Relaxed structures from a DFT study of these cases:
- bis(acetylacetonato)dioxomolybdenum adsorbed on a full inhibitor layer of butanethiol (bound by BuSH → C4H9S* + ½ H2; 5.9 per nm²) on bare Mo(110)
- the reaction MoO2(acac)2 → C10H13MoO6* + H* (by C-H scission; MoO2(acac)2 = bis(acetylacetonato)dioxomolybdenum) at a full inhibitor layer of butanethiol (bound by BuSH → C4H9S* + ½ H2; 5.9 per nm²) on bare Mo(110)
- the reaction MoO2(acac)2 → MoO(acac)2* + O* (MoO2(acac)2 = bis(acetylacetonato)dioxomolybdenum) at a full inhibitor layer of butanethiol (bound by BuSH → C4H9S* + ½ H2; 5.9 per nm²) on bare Mo(110)
- the reaction [C4H9S]* + MoO2(acac)2 → acac* + [C4H9S]MoO2(acac) (MoO2(acac)2 = bis(acetylacetonato)dioxomolybdenum) at a full inhibitor layer of butanethiol (bound by BuSH → C4H9S* + ½ H2; 5.9 per nm²) on bare Mo(110)
- bis(acetylacetonato)dioxomolybdenum adsorbed on a full inhibitor layer of butanethiol (bound by BuSH → C4H9S* + ½ H2; 5.9 per nm²), less one molecule per cell, on bare Mo(110)
- the reaction MoO2(acac)2 → C10H13MoO6* + H* (by C-H scission; MoO2(acac)2 = bis(acetylacetonato)dioxomolybdenum) at a full inhibitor layer of butanethiol (bound by BuSH → C4H9S* + ½ H2; 5.9 per nm²), less one molecule per cell, on bare Mo(110)
- the reaction [C4H9S]* + MoO2(acac)2 → acac* + [C4H9S]MoO2(acac) (MoO2(acac)2 = bis(acetylacetonato)dioxomolybdenum) at a full inhibitor layer of butanethiol (bound by BuSH → C4H9S* + ½ H2; 5.9 per nm²), less one molecule per cell, on bare Mo(110)
- the reaction MoO2(acac)2 → MoO(acac)2* + O* (MoO2(acac)2 = bis(acetylacetonato)dioxomolybdenum) at a full inhibitor layer of butanethiol (bound by BuSH → C4H9S* + ½ H2; 5.9 per nm²), less one molecule per cell, on bare Mo(110)

They can include metastable forms and reference structures, such as a clean host or a free molecule. Learned potentials proposed many of the starting structures, and made any amorphous part.

A slab (C46H95Mo89O6S9), relaxed in r2SCAN+rVV10 with the first 44 atoms held:
245
Lattice="12.9631 0 0 -6.1003 11.8623 0 0 0 35" pbc="T T F"
Mo 6.482 0 6
Mo 9.15 0.539 6
Mo 11.819 1.078 6
Mo 1.525 1.618 6
Mo 4.194 2.157 6
Mo 6.863 2.696 6
Mo 9.532 3.235 6
Mo -0.762 3.774 6
Mo 1.906 4.314 6
Mo 4.575 4.853 6
Mo 7.244 5.392 6
Mo -3.05 5.931 6
Mo -0.381 6.47 6
Mo 2.288 7.01 6
Mo 4.957 7.549 6
Mo 7.625 8.088 6
Mo -2.669 8.627 6
Mo 0 9.166 6
Mo 2.669 9.706 6
Mo 5.338 10.245 6
Mo -4.957 10.784 6
Mo -2.288 11.323 6
Mo 0 0 8.223
Mo 2.669 0.539 8.223
Mo 5.338 1.078 8.223
Mo 8.007 1.618 8.223
Mo 10.676 2.157 8.223
Mo 0.381 2.696 8.223
Mo 3.05 3.235 8.223
Mo 5.719 3.774 8.223
Mo 8.388 4.314 8.223
Mo -1.906 4.853 8.223
Mo 0.763 5.392 8.223
Mo 3.431 5.931 8.223
Mo 6.1 6.47 8.223
Mo 8.769 7.01 8.223
Mo -1.525 7.549 8.223
Mo 1.144 8.088 8.223
Mo 3.813 8.627 8.223
Mo 6.482 9.166 8.223
Mo -3.813 9.706 8.223
Mo -1.144 10.245 8.223
Mo 1.525 10.784 8.223
Mo 4.194 11.323 8.223
Mo 11.795 1.098 10.422
Mo 1.541 1.607 10.444
Mo 6.839 2.719 10.438
Mo 1.885 4.342 10.443
Mo -3.058 5.952 10.437
Mo 7.609 8.097 10.442
Mo -2.657 8.618 10.448
Mo 2.653 9.713 10.428
Mo 5.348 10.226 10.442
Mo -2.304 11.339 10.423
Mo 0.394 11.843 10.435
Mo 9.148 0.539 10.453
Mo 4.182 2.16 10.464
Mo 9.542 3.236 10.478
Mo -0.775 3.776 10.471
Mo 4.563 4.851 10.454
Mo 7.241 5.383 10.457
Mo -0.4 6.476 10.459
Mo 2.289 6.996 10.457
Mo 4.97 7.542 10.466
Mo 0.014 9.164 10.46
Mo -4.948 10.785 10.451
Mo 6.855 11.857 12.546
Mo 5.336 1.042 12.578
Mo 7.977 1.592 12.555
Mo 0.379 2.666 12.577
Mo 3.072 3.203 12.602
Mo 8.379 4.332 12.646
Mo -1.878 4.819 12.637
Mo 6.106 6.47 12.597
Mo 8.804 6.975 12.601
Mo 1.164 8.079 12.59
Mo 3.833 8.6 12.579
Mo -3.778 9.685 12.558
Mo -1.123 10.237 12.568
Mo 4.213 11.282 12.562
Mo 5.761 3.769 12.687
Mo 0.828 5.376 12.668
Mo 3.43 5.919 12.684
Mo -1.51 7.53 12.696
Mo 6.511 9.179 12.726
Mo 1.542 10.79 12.746
Mo 2.635 0.497 12.769
Mo 10.627 2.094 12.763
S 9.177 0.608 14.38
S 3.977 1.895 14.401
S -1.033 3.397 14.409
S 0.192 9.503 14.435
S -4.89 10.945 14.389
S 5.187 8.003 14.468
S -2.835 6.647 14.6
S 7.156 3.793 14.711
S 2.193 5.226 14.693
H 7.358 6.085 15.527
H 2.339 7.479 15.603
H -2.657 8.854 15.585
H 5.157 10.005 15.75
H 1.039 0.86 15.925
H 0.116 11.379 15.876
C 7.078 5.134 15.987
C 2.103 6.503 16.034
C -2.906 7.873 15.998
H 8.891 2.196 16.093
H 3.998 3.557 16.055
C 5.073 8.961 16.064
C 0.065 10.312 16.111
C -5.056 11.645 16.107
C 9.002 1.112 16.16
C 3.924 2.473 16.164
C -1.156 3.857 16.203
H -1.186 4.946 16.163
H 6.034 5.197 16.311
H -3.953 7.885 16.314
H 1.063 6.514 16.373
H 4.053 8.788 16.418
H 6.912 11.348 16.446
H 8.044 0.699 16.482
H 2.918 2.242 16.523
H 10.832 3.5 16.541
H -0.947 10.086 16.455
H 11.092 1.002 16.636
H 5.982 2.066 16.594
H 0.933 3.574 16.589
H -2.992 11.449 16.649
H 7.103 8.744 16.707
H 2.109 10.07 16.711
H 9.033 4.746 16.754
H 4.079 6.153 16.778
H -0.948 7.488 16.779
C 10.132 0.709 17.08
C 5.007 1.946 17.081
C -0.023 3.378 17.088
C 8.003 4.751 17.13
C -1.989 7.445 17.124
C 6.096 8.577 17.108
C 1.107 9.886 17.12
C -3.977 11.237 17.084
H -0.089 2.296 17.242
C 3.048 6.1 17.153
H 4.057 11.483 17.195
H 4.869 0.876 17.27
H 6.018 7.508 17.325
H 1.036 8.81 17.3
H -4.017 10.158 17.257
H 7.78 3.724 17.443
H 2.87 5.049 17.408
H -2.188 6.396 17.374
H 8.147 6.693 18.045
H 2 1.203 18.202
H 5.123 3.79 18.176
H 3.074 7.994 18.172
H -1.993 9.335 18.154
H 5.967 10.448 18.155
H 0.97 11.72 18.23
H 9.942 2.463 18.311
H 0.044 5.182 18.254
C 7.908 5.667 18.343
C 1.957 0.128 18.404
C 9.958 1.376 18.447
C 4.982 2.725 18.398
C -0.064 4.106 18.434
C 2.905 6.94 18.414
C -2.155 8.278 18.387
C 5.908 9.382 18.393
C 0.937 10.645 18.437
H 6.872 5.686 18.7
H -3.194 8.2 18.725
H 8.975 1.109 18.849
H 3.987 2.642 18.849
H 1.877 6.872 18.788
H 4.895 9.211 18.775
H -0.066 10.445 18.835
H -5.149 11.801 18.798
H -1.054 3.975 18.888
H 7.036 2.339 18.983
H 1.999 3.711 18.955
H 12.03 1.227 19.069
H 9.869 5.19 19.139
H 7.943 9.167 19.105
H 2.988 10.428 19.089
H -2.097 11.762 19.083
H 4.897 6.566 19.183
H -0.172 7.945 19.214
C 6.03 2.274 19.405
C 1.008 3.651 19.413
C 11.034 1.004 19.457
C 8.83 5.234 19.475
C 3.857 6.509 19.519
C -1.22 7.845 19.502
C 6.923 9.05 19.477
C 1.98 10.29 19.488
C -3.112 11.637 19.467
H 5.868 1.238 19.71
H 0.85 2.615 19.725
H 4.9 11.801 19.698
H 8.559 4.241 19.844
H 3.659 5.477 19.822
H -1.375 6.798 19.773
H 6.812 8.02 19.824
H 1.88 9.255 19.821
H -3.214 10.602 19.801
H 2.883 0.423 20.34
H 6.004 2.894 20.304
H 1.019 4.283 20.303
H 8.786 5.929 20.318
H 6.812 9.711 20.34
H 10.91 1.561 20.389
H 3.746 7.134 20.407
H -1.367 8.441 20.403
H 1.88 10.922 20.375
H -0.718 11.322 21.133
O 1.071 6.657 21.166
H 4.342 9.866 21.336
C -0.716 11.219 22.222
H 5.369 8.825 22.304
O 0.415 9.16 22.255
C 4.627 9.624 22.364
O 2.903 8.067 22.573
C -0.652 9.76 22.561
H -1.602 11.709 22.622
H 0.185 11.716 22.586
Mo 1.117 7.136 22.801
H 5.066 10.501 22.836
C -1.765 9.126 23.144
C 3.419 9.128 23.092
H 9.571 6.351 23.213
O -0.844 6.941 23.233
H -2.648 9.716 23.347
C -1.82 7.765 23.404
O 1.608 5.771 23.676
C -3.072 7.126 23.914
H -3.875 7.848 24.047
C 2.94 9.776 24.218
H 3.472 10.651 24.562
O 1.149 8.309 24.666
H -2.863 6.629 24.863
C 1.842 9.316 24.974
H 0.463 10.493 26.071
C 1.447 10.041 26.226
H 2.156 10.817 26.505
H 1.341 9.323 27.04

A slab (C46H95Mo89O6S9), relaxed in r2SCAN+rVV10 with the first 44 atoms held:
245
Lattice="12.9631 0 0 -6.1003 11.8623 0 0 0 35" pbc="T T F"
Mo 6.482 0 6
Mo 9.15 0.539 6
Mo 11.819 1.078 6
Mo 1.525 1.618 6
Mo 4.194 2.157 6
Mo 6.863 2.696 6
Mo 9.532 3.235 6
Mo -0.762 3.774 6
Mo 1.906 4.314 6
Mo 4.575 4.853 6
Mo 7.244 5.392 6
Mo -3.05 5.931 6
Mo -0.381 6.47 6
Mo 2.288 7.01 6
Mo 4.957 7.549 6
Mo 7.625 8.088 6
Mo -2.669 8.627 6
Mo 0 9.166 6
Mo 2.669 9.706 6
Mo 5.338 10.245 6
Mo -4.957 10.784 6
Mo -2.288 11.323 6
Mo 0 0 8.223
Mo 2.669 0.539 8.223
Mo 5.338 1.078 8.223
Mo 8.007 1.618 8.223
Mo 10.676 2.157 8.223
Mo 0.381 2.696 8.223
Mo 3.05 3.235 8.223
Mo 5.719 3.774 8.223
Mo 8.388 4.314 8.223
Mo -1.906 4.853 8.223
Mo 0.763 5.392 8.223
Mo 3.431 5.931 8.223
Mo 6.1 6.47 8.223
Mo 8.769 7.01 8.223
Mo -1.525 7.549 8.223
Mo 1.144 8.088 8.223
Mo 3.813 8.627 8.223
Mo 6.482 9.166 8.223
Mo -3.813 9.706 8.223
Mo -1.144 10.245 8.223
Mo 1.525 10.784 8.223
Mo 4.194 11.323 8.223
Mo 9.147 0.543 10.447
Mo 11.796 1.098 10.422
Mo 1.545 1.606 10.448
Mo 6.837 2.72 10.433
Mo 1.886 4.344 10.443
Mo 9.901 5.939 10.442
Mo 7.613 8.094 10.448
Mo -2.655 8.62 10.441
Mo 2.653 9.716 10.426
Mo 5.353 10.222 10.436
Mo -4.95 10.786 10.449
Mo -2.303 11.335 10.426
Mo 0.392 11.846 10.436
Mo 4.179 2.163 10.469
Mo 9.551 3.244 10.498
Mo -0.765 3.765 10.461
Mo 4.557 4.857 10.454
Mo 7.241 5.377 10.451
Mo -0.416 6.466 10.474
Mo 2.287 7 10.455
Mo 4.968 7.543 10.465
Mo 0.017 9.172 10.459
Mo 6.85 11.857 12.54
Mo 5.332 1.043 12.578
Mo 7.968 1.598 12.56
Mo 0.368 2.674 12.57
Mo 3.081 3.208 12.615
Mo 6.108 6.468 12.601
Mo 8.768 6.982 12.587
Mo -1.514 7.532 12.627
Mo 1.156 8.088 12.596
Mo 3.833 8.607 12.572
Mo -3.764 9.683 12.562
Mo -1.124 10.237 12.584
Mo 4.218 11.28 12.558
Mo 5.763 3.775 12.677
Mo 8.357 4.322 12.658
Mo 0.828 5.393 12.655
Mo 3.431 5.921 12.696
Mo 6.511 9.184 12.736
Mo 1.555 10.803 12.739
Mo 2.617 0.495 12.766
Mo 10.615 2.091 12.755
Mo -1.893 4.841 12.754
S 9.162 0.569 14.367
S 3.926 1.836 14.4
S -1.016 3.324 14.432
S 5.184 7.945 14.44
S 0.256 9.56 14.431
S -4.92 10.882 14.362
S -2.797 6.411 14.498
S 7.138 3.696 14.706
S 2.167 5.181 14.678
H 2.33 7.416 15.618
H -2.2 8.457 15.582
H 7.362 5.924 15.691
H -0.925 7.241 15.787
H 5.156 9.862 15.826
C -2.002 7.417 15.86
H 0.197 11.397 15.918
H 0.978 0.664 16.037
C 2.102 6.434 16.042
C 9.058 1.08 16.149
H 9.01 2.168 16.081
H 3.835 3.425 16.122
H -0.947 4.991 16.094
C 7.021 4.955 16.065
C 5.082 8.803 16.089
C 0.146 10.323 16.12
C -5.069 11.438 16.128
C 3.802 2.336 16.182
C -1.076 3.914 16.194
H 5.96 5.029 16.323
H 1.069 6.443 16.406
H 4.067 8.609 16.443
H 8.086 0.725 16.501
H 2.8 2.047 16.508
H 10.869 3.716 16.537
H -0.864 10.09 16.469
H 6.922 11.075 16.469
H 11.15 0.869 16.572
H 5.865 1.974 16.626
H -2.983 11.263 16.587
H 0.964 3.488 16.671
H 7.123 8.536 16.7
H 2.191 10.074 16.716
H 4.085 6.057 16.754
H 8.91 4.486 16.945
C 10.189 0.621 17.04
C -3.946 11.002 17.043
C 4.888 1.807 17.094
C -0.024 3.349 17.124
C 3.059 6.015 17.142
C 6.116 8.383 17.11
C 1.189 9.865 17.113
H 4.782 0.727 17.238
C 7.853 4.451 17.233
C -2.543 7.096 17.236
H 1.125 8.782 17.248
H -3.953 9.911 17.155
H 4.065 11.394 17.158
H -0.166 2.273 17.264
H -3.615 7.322 17.264
H 6.023 7.313 17.315
H 7.62 3.394 17.406
H 2.871 4.964 17.392
H -2.443 6.026 17.448
H -1.945 8.964 18.107
H -0.734 7.703 18.242
H 3.129 7.897 18.18
H 6.002 10.245 18.175
H 2.048 0.906 18.256
H 10.124 2.384 18.267
H 4.948 3.603 18.266
H 0.029 5.149 18.312
C -1.811 7.896 18.309
H 1 11.65 18.287
C 10.076 1.299 18.408
C 4.823 2.528 18.441
H 7.856 6.274 18.38
C 2.93 6.845 18.409
C 5.946 9.177 18.405
C -4.088 11.683 18.405
C -0.084 4.07 18.475
C 7.656 5.211 18.538
C 0.994 10.568 18.456
H 9.083 1.095 18.825
H 6.607 5.137 18.843
H 1.899 6.805 18.772
H 4.939 9.006 18.8
H -0.003 10.323 18.842
H -5.085 11.47 18.808
H 3.822 2.408 18.87
H -1.08 3.936 18.914
H 12.144 1.017 18.997
H 6.869 2.122 19.034
H 1.975 3.72 19.034
H -2.028 11.41 19.029
H 7.99 8.928 19.071
H 3.045 10.381 19.119
H 4.909 6.432 19.193
C 11.142 0.866 19.404
C 5.86 2.047 19.445
H 9.605 4.753 19.37
C -3.037 11.275 19.427
C 0.977 3.605 19.462
C 3.865 6.377 19.514
C 6.977 8.833 19.469
C 2.036 10.201 19.502
H 5.694 1.002 19.711
H 0.846 2.551 19.722
C 8.552 4.684 19.652
C -2.277 7.572 19.719
H -3.139 10.227 19.716
H 4.942 11.67 19.656
H 3.655 5.34 19.789
H -3.363 7.659 19.813
H 6.855 7.808 19.826
H 1.956 9.151 19.788
H 8.336 3.637 19.872
H -1.992 6.557 20
H 2.981 0.017 20.333
H 11.072 1.44 20.331
H 6.9 9.5 20.332
H 5.828 2.639 20.363
H 0.942 4.192 20.382
H 3.747 6.983 20.413
H -1.813 8.244 20.44
H 1.905 10.794 20.411
H 8.423 5.254 20.575
O 0.594 6.915 20.647
H 4.167 9.791 21.302
H -0.76 11.6 21.556
O 0.061 9.198 22.134
O 2.544 7.976 22.229
H 5.095 8.577 22.165
Mo 0.72 7.092 22.341
C 4.393 9.404 22.299
C -0.96 9.767 22.612
C -0.965 11.266 22.575
H 9.15 6.417 22.786
O -1.231 6.873 22.815
O 1.19 5.576 22.943
C 3.134 8.887 22.922
H 4.859 10.184 22.898
H -1.902 11.697 22.92
C -2.064 9.073 23.143
C -2.163 7.69 23.17
H -0.145 11.635 23.198
H -2.913 9.646 23.489
C -3.423 7.016 23.613
H 8.783 7.729 23.931
C 2.691 9.364 24.146
H -3.198 6.324 24.427
O 0.825 7.939 24.361
H 3.274 10.134 24.63
C 1.571 8.845 24.824
C 1.221 9.358 26.19
H 0.202 9.753 26.168
H 1.904 10.13 26.537
H 1.222 8.524 26.894

A slab (C36H81Mo88S9), relaxed in r2SCAN+rVV10 with the first 44 atoms held:
214
Lattice="12.9631 0 0 -6.1003 11.8623 0 0 0 27.5" pbc="T T F"
Mo 6.482 0 6
Mo 9.15 0.539 6
Mo 11.819 1.078 6
Mo 1.525 1.618 6
Mo 4.194 2.157 6
Mo 6.863 2.696 6
Mo 9.532 3.235 6
Mo -0.762 3.774 6
Mo 1.906 4.314 6
Mo 4.575 4.853 6
Mo 7.244 5.392 6
Mo -3.05 5.931 6
Mo -0.381 6.47 6
Mo 2.288 7.01 6
Mo 4.957 7.549 6
Mo 7.625 8.088 6
Mo -2.669 8.627 6
Mo 0 9.166 6
Mo 2.669 9.706 6
Mo 5.338 10.245 6
Mo -4.957 10.784 6
Mo -2.288 11.323 6
Mo 0 0 8.223
Mo 2.669 0.539 8.223
Mo 5.338 1.078 8.223
Mo 8.007 1.618 8.223
Mo 10.676 2.157 8.223
Mo 0.381 2.696 8.223
Mo 3.05 3.235 8.223
Mo 5.719 3.774 8.223
Mo 8.388 4.314 8.223
Mo -1.906 4.853 8.223
Mo 0.763 5.392 8.223
Mo 3.431 5.931 8.223
Mo 6.1 6.47 8.223
Mo 8.769 7.01 8.223
Mo -1.525 7.549 8.223
Mo 1.144 8.088 8.223
Mo 3.813 8.627 8.223
Mo 6.482 9.166 8.223
Mo -3.813 9.706 8.223
Mo -1.144 10.245 8.223
Mo 1.525 10.784 8.223
Mo 4.194 11.323 8.223
Mo 9.148 0.543 10.446
Mo 11.796 1.099 10.422
Mo 1.546 1.606 10.445
Mo 6.837 2.719 10.433
Mo 1.886 4.346 10.445
Mo 9.899 5.939 10.441
Mo 7.613 8.094 10.448
Mo -2.655 8.62 10.44
Mo 2.655 9.715 10.426
Mo 5.353 10.223 10.437
Mo -4.95 10.786 10.449
Mo -2.303 11.334 10.426
Mo 0.392 11.846 10.436
Mo 4.181 2.162 10.467
Mo 9.551 3.245 10.496
Mo -0.765 3.767 10.463
Mo 4.557 4.856 10.452
Mo 7.24 5.377 10.453
Mo -0.415 6.466 10.475
Mo 2.286 7.001 10.459
Mo 4.968 7.543 10.467
Mo 0.016 9.171 10.46
Mo 6.853 11.859 12.54
Mo 5.333 1.041 12.575
Mo 7.969 1.597 12.558
Mo 0.373 2.677 12.569
Mo 3.082 3.206 12.607
Mo 6.106 6.468 12.601
Mo 8.767 6.982 12.588
Mo -1.518 7.528 12.624
Mo 1.153 8.086 12.596
Mo 3.837 8.608 12.575
Mo -3.762 9.683 12.562
Mo -1.123 10.234 12.586
Mo 4.218 11.28 12.559
Mo 5.758 3.773 12.681
Mo 8.357 4.323 12.656
Mo -1.899 4.846 12.75
Mo 0.832 5.394 12.668
Mo 3.426 5.921 12.699
Mo 6.512 9.185 12.738
Mo 1.557 10.801 12.728
Mo 2.621 0.497 12.768
Mo 10.618 2.093 12.752
S 9.184 0.597 14.366
S 3.936 1.853 14.4
S -1.01 3.335 14.421
S 5.186 7.951 14.447
S 0.266 9.583 14.435
S -4.912 10.886 14.36
S -2.811 6.411 14.514
S 7.139 3.698 14.706
S 2.173 5.215 14.708
H 2.345 7.462 15.637
H -2.211 8.48 15.576
H 7.343 5.938 15.668
H -0.907 7.291 15.719
C -1.983 7.444 15.842
H 5.183 9.87 15.84
H 0.238 11.474 15.864
H 1.009 0.661 16.046
C 9.1 1.136 16.141
H 9.09 2.224 16.06
H 3.822 3.436 16.131
H -0.889 5.004 16.078
C 7.015 4.969 16.053
C 2.086 6.487 16.058
C 5.101 8.811 16.099
C 0.18 10.407 16.096
C -5.044 11.434 16.131
C 3.808 2.345 16.187
C -1.048 3.93 16.178
H 5.955 5.035 16.318
H 1.042 6.521 16.387
H 8.117 0.82 16.498
H 2.813 2.037 16.515
H 10.894 3.761 16.53
H 4.087 8.627 16.462
H -0.827 10.192 16.465
H 6.949 11.075 16.481
H 11.184 0.866 16.559
H 5.878 2.007 16.626
H 0.983 3.46 16.64
H -2.955 11.252 16.565
H 7.144 8.515 16.687
H 2.231 10.165 16.677
H 4.04 6.107 16.848
H 8.916 4.529 16.918
C 10.218 0.648 17.032
C -3.913 10.987 17.03
C 4.904 1.832 17.099
C -0.005 3.333 17.096
C 6.14 8.375 17.108
H -3.92 9.895 17.131
C 1.233 9.965 17.087
H 4.809 0.752 17.246
H -0.167 2.258 17.224
C 7.862 4.487 17.219
C 3 6.061 17.194
C -2.441 7.112 17.247
H 1.168 8.883 17.233
H 4.067 11.422 17.153
H 6.035 7.304 17.306
H 7.643 3.43 17.409
H 2.806 5.009 17.43
H -2.35 6.037 17.435
H -3.503 7.357 17.356
H -0.553 7.689 18.095
H -1.761 8.953 18.123
H 3.024 7.942 18.236
H 6.079 10.23 18.19
H 1.1 11.765 18.245
H 2.104 0.876 18.265
H 10.206 2.414 18.254
H 4.955 3.632 18.262
H 0.08 5.114 18.293
H 7.874 6.325 18.335
C -1.617 7.879 18.28
C 10.132 1.331 18.398
C 4.839 2.557 18.444
C 5.998 9.161 18.411
C 1.049 10.686 18.419
C -4.036 11.652 18.402
C -0.049 4.036 18.454
C 7.676 5.266 18.514
C 2.838 6.889 18.462
H 9.136 1.157 18.824
H 6.627 5.199 18.828
H 1.794 6.833 18.799
H 4.988 9.016 18.809
H 0.035 10.491 18.787
H -5.028 11.438 18.815
H 3.838 2.429 18.873
H -1.046 3.913 18.894
H 12.194 0.981 18.965
H 6.885 2.151 19.036
H 2.008 3.664 19.012
H -1.97 11.384 18.995
H 8.037 8.85 19.073
H 3.079 10.399 19.127
H 9.63 4.822 19.332
H 4.81 6.514 19.271
C 11.193 0.87 19.387
C 1.008 3.539 19.43
C -2.972 11.224 19.4
C 5.878 2.093 19.455
C 7.022 8.784 19.472
C 2.055 10.292 19.492
C 8.58 4.759 19.629
C 3.765 6.438 19.582
H 0.873 2.479 19.657
C -1.951 7.515 19.719
H -3.064 10.166 19.651
H 4.961 11.681 19.65
H 5.705 1.058 19.757
H 6.871 7.761 19.824
H 1.919 9.253 19.799
H 8.368 3.714 19.865
H 3.577 5.396 19.854
H -1.701 6.472 19.926
H -3.018 7.641 19.924
H 11.155 1.452 20.311
H 6.962 9.447 20.339
H -3.048 11.794 20.329
H 5.856 2.712 20.355
H 0.97 4.09 20.373
H -1.398 8.138 20.425
H 1.952 10.919 20.38
H 8.461 5.341 20.546
H 3.641 7.047 20.48
